Relaxed point defects in Nb2B3 (Cmcm)

Each is one defect in a periodic cell, named by the atoms that it adds and removes. Nearby atoms may have rearranged, and its site needn't be the most stable one. Unless it was free, the lattice is the bulk crystal's, which may come from another functional.

Ir in place of one B atom (B53IrNb36), relaxed in r2SCAN:
90
Lattice="0 0 9.3836 4.9624 -9.7438 0 19.8497 -19.4876 0" pbc="T T T"
Nb 19.85 -23.457 0.782
B 18.2 -21.745 0.782
B 18.211 -19.933 0.782
Nb 16.661 -18.05 0.782
B 14.887 -16.294 0.782
Nb 11.595 -13.722 0.782
B 9.925 -12.195 0.782
B 6.601 -10.189 0.782
Ir 9.925 -10.205 0.782
Nb 4.962 -8.385 0.782
Nb 8.152 -8.306 0.782
B 3.332 -6.504 0.782
B 6.593 -6.504 0.782
Nb 3.292 -3.979 0.782
B 1.65 -2.258 0.782
Nb 19.85 -20.838 2.346
B 18.204 -19.035 2.347
B 6.608 -9.291 2.347
B 23.173 -26.967 2.353
Nb 21.506 -25.27 2.355
B 18.212 -22.714 2.352
B 21.487 -22.714 2.352
Nb 16.665 -20.876 2.43
B 14.887 -17.211 2.376
Nb 13.231 -15.526 2.355
B 9.925 -13.005 2.359
Nb 8.147 -11.132 2.43
B 6.602 -7.479 2.353
Nb 4.962 -5.786 2.36
B 14.887 -18.95 2.514
B 23.164 -26.012 3.914
Nb 19.85 -23.452 3.923
B 18.226 -21.758 3.925
B 18.214 -19.933 3.918
Nb 16.561 -18.131 3.932
B 14.887 -16.253 3.915
Nb 11.583 -13.702 3.921
B 9.925 -11.991 3.908
B 6.598 -10.189 3.918
B 9.925 -10.189 3.944
Nb 4.962 -8.396 3.919
Nb 8.251 -8.387 3.932
B 6.611 -6.525 3.914
Nb 3.304 -3.958 3.921
B 1.624 -2.271 3.925
B 23.17 -26.967 5.474
Nb 21.506 -25.282 5.474
B 18.21 -22.708 5.474
Nb 16.569 -20.827 5.474
Nb 19.85 -20.833 5.474
B 14.887 -19.044 5.474
B 18.209 -19.037 5.474
B 14.887 -17.234 5.474
Nb 13.231 -15.538 5.474
B 9.925 -12.957 5.474
Nb 8.243 -11.083 5.474
B 6.603 -9.293 5.474
B 6.604 -7.48 5.474
Nb 4.962 -5.791 5.474
B 1.64 -3.22 5.474
B 23.164 -26.012 7.034
Nb 19.85 -23.452 7.024
B 18.226 -21.758 7.022
B 18.214 -19.933 7.029
Nb 16.561 -18.131 7.016
B 14.887 -16.253 7.032
Nb 11.583 -13.702 7.027
B 9.925 -11.991 7.04
B 6.598 -10.189 7.029
B 9.925 -10.189 7.004
Nb 4.962 -8.396 7.029
Nb 8.251 -8.387 7.016
B 6.611 -6.525 7.034
Nb 3.304 -3.958 7.027
B 1.624 -2.271 7.022
B 14.887 -18.95 8.433
Nb 16.665 -20.876 8.518
Nb 8.147 -11.132 8.518
B 23.173 -26.967 8.594
Nb 21.506 -25.27 8.593
B 18.212 -22.714 8.595
B 21.487 -22.714 8.595
Nb 19.85 -20.838 8.601
B 18.204 -19.035 8.6
B 14.887 -17.211 8.571
Nb 13.231 -15.526 8.593
B 9.925 -13.005 8.588
B 6.608 -9.291 8.6
B 6.602 -7.479 8.594
Nb 4.962 -5.786 8.587

Fe in place of one Nb atom (B54FeNb35, net moment 2.7 μB), relaxed in r2SCAN:
90
Lattice="0 0 9.3836 4.9624 -9.7438 0 19.8497 -19.4876 0" pbc="T T T"
B 23.159 -26.009 0.782
Fe 19.85 -23.337 0.782
B 18.221 -21.767 0.782
B 18.198 -19.941 0.782
Nb 16.539 -18.148 0.782
B 14.887 -16.307 0.782
Nb 11.572 -13.695 0.782
B 9.925 -11.997 0.782
B 6.614 -10.197 0.782
B 9.925 -10.193 0.782
Nb 4.962 -8.399 0.782
Nb 8.274 -8.404 0.782
B 6.615 -6.521 0.782
Nb 3.315 -3.951 0.782
B 1.629 -2.28 0.782
B 23.15 -26.97 2.345
Nb 21.49 -25.269 2.328
B 18.215 -22.716 2.327
B 21.484 -22.716 2.327
Nb 16.55 -20.838 2.343
Nb 19.85 -20.837 2.34
B 14.887 -19.047 2.346
B 18.196 -19.042 2.344
B 14.887 -17.236 2.342
Nb 13.247 -15.525 2.328
B 9.925 -12.961 2.347
Nb 8.262 -11.094 2.343
B 6.616 -9.299 2.344
B 6.625 -7.483 2.345
Nb 4.962 -5.794 2.348
B 23.149 -26.008 3.902
Nb 19.85 -23.445 3.894
B 18.201 -21.746 3.904
B 18.198 -19.937 3.91
Nb 16.541 -18.138 3.907
B 14.887 -16.268 3.905
Nb 11.583 -13.688 3.907
B 9.925 -11.999 3.91
B 6.614 -10.194 3.91
B 9.925 -10.19 3.907
Nb 4.962 -8.401 3.906
Nb 8.271 -8.394 3.907
B 6.625 -6.521 3.902
Nb 3.305 -3.944 3.907
B 1.649 -2.259 3.904
B 23.159 -26.974 5.474
Nb 21.499 -25.282 5.474
B 18.201 -22.704 5.474
Nb 16.539 -20.827 5.474
Nb 19.85 -20.837 5.474
B 14.887 -19.042 5.474
B 18.194 -19.041 5.474
B 14.887 -17.233 5.474
Nb 13.238 -15.538 5.474
B 9.925 -12.965 5.474
Nb 8.273 -11.083 5.474
B 6.618 -9.298 5.474
B 6.615 -7.487 5.474
Nb 4.962 -5.792 5.474
B 1.649 -3.216 5.474
B 23.149 -26.008 7.045
B 18.201 -21.746 7.044
B 18.198 -19.937 7.038
Nb 16.541 -18.138 7.041
B 14.887 -16.268 7.043
Nb 11.583 -13.688 7.041
B 9.925 -11.999 7.038
B 6.614 -10.194 7.038
B 9.925 -10.19 7.04
Nb 4.962 -8.401 7.042
Nb 8.271 -8.394 7.041
B 6.625 -6.521 7.045
Nb 3.305 -3.944 7.041
B 1.649 -2.259 7.044
Nb 19.85 -23.445 7.054
B 23.15 -26.97 8.603
Nb 21.49 -25.269 8.62
B 18.215 -22.716 8.621
B 21.484 -22.716 8.621
Nb 16.55 -20.838 8.605
Nb 19.85 -20.837 8.607
B 14.887 -19.047 8.601
B 18.196 -19.042 8.603
B 14.887 -17.236 8.606
Nb 13.247 -15.525 8.62
B 9.925 -12.961 8.6
Nb 8.262 -11.094 8.605
B 6.616 -9.299 8.603
B 6.625 -7.483 8.603
Nb 4.962 -5.794 8.6

Fe in place of one B atom (B53FeNb36), relaxed in r2SCAN:
90
Lattice="0 0 9.3836 4.9624 -9.7438 0 19.8497 -19.4876 0" pbc="T T T"
B 23.165 -26.015 0.783
Nb 19.852 -23.446 0.783
B 18.19 -21.739 0.783
B 18.199 -19.932 0.783
Nb 16.583 -18.109 0.783
B 14.89 -16.289 0.783
Nb 11.586 -13.716 0.783
B 9.928 -12.106 0.783
B 6.619 -10.188 0.783
Fe 9.928 -10.206 0.783
Nb 4.965 -8.393 0.783
Nb 8.235 -8.365 0.783
B 6.615 -6.527 0.783
Nb 3.307 -3.972 0.783
B 1.665 -2.251 0.783
B 23.164 -26.974 2.35
B 18.203 -22.702 2.349
Nb 19.853 -20.83 2.344
B 18.192 -19.037 2.345
B 6.626 -9.293 2.345
B 6.616 -7.487 2.35
B 1.653 -3.214 2.349
Nb 21.508 -25.268 2.353
Nb 16.587 -20.846 2.374
B 14.89 -18.991 2.435
B 14.89 -17.215 2.373
Nb 13.235 -15.524 2.353
B 9.928 -12.998 2.352
Nb 8.231 -11.102 2.374
Nb 4.965 -5.792 2.354
B 23.163 -26.015 3.912
Nb 19.853 -23.439 3.92
B 18.205 -21.742 3.912
B 18.202 -19.932 3.913
Nb 16.549 -18.132 3.925
B 14.89 -16.256 3.913
Nb 11.585 -13.7 3.918
B 9.928 -11.99 3.907
B 6.615 -10.188 3.913
B 9.928 -10.183 3.934
Nb 4.965 -8.399 3.917
Nb 8.268 -8.388 3.925
B 6.617 -6.528 3.912
Nb 3.308 -3.956 3.918
B 1.65 -2.254 3.912
B 23.168 -26.972 5.475
Nb 21.506 -25.277 5.475
B 18.207 -22.697 5.475
Nb 16.564 -20.827 5.475
Nb 19.852 -20.831 5.475
B 14.89 -19.042 5.475
B 18.202 -19.037 5.475
B 14.89 -17.23 5.475
Nb 13.237 -15.534 5.475
B 9.928 -12.955 5.475
Nb 8.254 -11.083 5.475
B 6.616 -9.294 5.475
B 6.613 -7.484 5.475
Nb 4.965 -5.791 5.475
B 1.648 -3.21 5.475
B 23.163 -26.015 7.038
Nb 19.853 -23.439 7.03
B 18.205 -21.742 7.038
B 18.202 -19.932 7.037
Nb 16.549 -18.132 7.024
B 14.89 -16.256 7.036
Nb 11.585 -13.7 7.032
B 9.928 -11.99 7.043
B 6.615 -10.188 7.037
B 9.928 -10.183 7.016
Nb 4.965 -8.399 7.032
Nb 8.268 -8.388 7.024
B 6.617 -6.528 7.038
Nb 3.308 -3.956 7.032
B 1.65 -2.254 7.038
B 14.89 -18.991 8.514
B 23.164 -26.974 8.6
Nb 21.508 -25.268 8.597
B 18.203 -22.702 8.601
Nb 16.587 -20.846 8.575
Nb 19.852 -20.83 8.606
B 18.192 -19.037 8.604
B 14.89 -17.215 8.576
Nb 13.235 -15.524 8.597
B 9.928 -12.998 8.597
Nb 8.231 -11.103 8.575
B 6.626 -9.293 8.604
B 6.617 -7.487 8.6
Nb 4.965 -5.792 8.595
B 1.652 -3.214 8.601
